Relaxed structures from a DFT study of the reaction H2O(g) → OH* + H* (dissociative adsorption; OH goes to the Ga rest atom and H to the Ga adatom) at an adatom and the nearest rest atom (bare Ga and bare Ga) on clean GaN(0001)-2×2 with Ga adatoms

They can include metastable forms and reference structures, such as a clean host or a free molecule. Learned potentials proposed many of the starting structures, and made any amorphous part.

A slab (B3F9Ga51H11N48O), relaxed in r2SCAN+rVV10 with the first 45 atoms held:
123
Lattice="11.0051 0 0 -5.5026 9.5307 0 0 0 27.5" pbc="T T F"
F 3.091 1.156 6
F 8.459 2.099 6
F -0.544 3.099 6
F -2.412 4.332 6
F 2.956 5.276 6
F 4.958 6.276 6
F 3.091 7.509 6
F -2.546 8.453 6
F -0.544 9.453 6
B 3.668 0 6.457
B -1.834 3.177 6.457
B 3.668 6.354 6.457
H 9.171 0 6.987
H 0.917 1.588 6.987
H 6.42 1.588 6.987
H 3.668 3.177 6.987
H 0.917 4.765 6.987
H 6.42 4.765 6.987
H -1.834 6.354 6.987
H -4.585 7.942 6.987
H 0.917 7.942 6.987
N 3.668 0 7.997
N 9.171 0 7.997
N 0.917 1.588 7.997
N 6.42 1.588 7.997
N -1.834 3.177 7.997
N 3.668 3.177 7.997
N 0.917 4.765 7.997
N 6.42 4.765 7.997
N -1.834 6.354 7.997
N 3.668 6.354 7.997
N -4.585 7.942 7.997
N 0.917 7.942 7.997
Ga 1.834 0 8.635
Ga 7.337 0 8.635
Ga -0.917 1.588 8.635
Ga 4.586 1.588 8.635
Ga 1.834 3.177 8.635
Ga 7.337 3.177 8.635
Ga -0.917 4.765 8.635
Ga 4.585 4.765 8.635
Ga -3.668 6.354 8.635
Ga 1.834 6.354 8.635
Ga -0.917 7.942 8.635
Ga 4.585 7.942 8.635
N 1.825 0.005 10.576
N -0.908 1.583 10.576
N 4.588 1.594 10.577
N 1.831 3.172 10.568
N 7.328 3.181 10.58
N -0.914 4.77 10.577
N 4.595 4.76 10.578
N 1.825 6.358 10.578
N 7.334 6.351 10.571
N -0.909 7.938 10.58
N 4.59 7.95 10.577
N 1.833 9.527 10.571
Ga 9.174 0.005 11.227
Ga 6.42 1.59 11.222
Ga 3.666 3.179 11.222
Ga 9.172 3.172 11.209
Ga 0.92 4.764 11.222
Ga 6.42 4.765 11.248
Ga -1.833 6.356 11.222
Ga 3.668 6.353 11.203
Ga -4.582 7.947 11.226
Ga 0.917 7.942 11.249
Ga -1.839 9.529 11.209
Ga 0.916 1.586 11.25
N 3.666 6.35 13.144
N 9.17 0.009 13.159
N 0.917 1.588 13.204
N 6.424 1.587 13.157
N 3.66 3.181 13.154
N 9.171 3.166 13.151
N 0.924 4.761 13.155
N 6.421 4.767 13.215
N -1.837 6.357 13.157
N -4.577 7.946 13.16
N 0.918 7.945 13.215
N -1.844 9.526 13.151
Ga 7.356 0.028 13.823
Ga 4.58 1.587 13.789
Ga 10.075 1.588 13.845
Ga 1.841 3.189 13.837
Ga 7.356 3.15 13.815
Ga -0.916 4.76 13.79
Ga 4.552 4.766 13.813
Ga 1.851 6.325 13.813
Ga -3.654 6.385 13.824
Ga -0.95 7.946 13.816
Ga 4.585 7.942 13.797
Ga -3.662 9.519 13.845
N 4.58 1.587 15.667
N -0.915 4.76 15.668
N 4.583 7.939 15.667
N 7.349 0.028 15.797
N 10.068 1.588 15.802
N 1.845 3.196 15.783
N 7.348 3.152 15.791
N 4.559 4.767 15.787
N 1.849 6.331 15.787
N -3.65 6.378 15.797
N -0.944 7.94 15.792
N -3.659 9.513 15.802
Ga 6.419 4.767 16.103
Ga 0.919 7.943 16.103
Ga 0.915 1.585 16.288
Ga 3.675 0.017 16.529
Ga 6.391 1.59 16.532
Ga -1.823 3.191 16.528
Ga 3.676 3.159 16.509
Ga 0.897 4.763 16.51
Ga -1.818 6.33 16.533
Ga 6.393 7.947 16.542
Ga 3.685 9.51 16.543
Ga 3.681 6.375 16.551
Ga 4.605 1.587 18.185
Ga -0.929 4.779 18.186
Ga 4.585 7.94 18.197
O 1.01 1.748 18.294
H 1.971 1.825 18.499
H 0.611 2.625 18.499
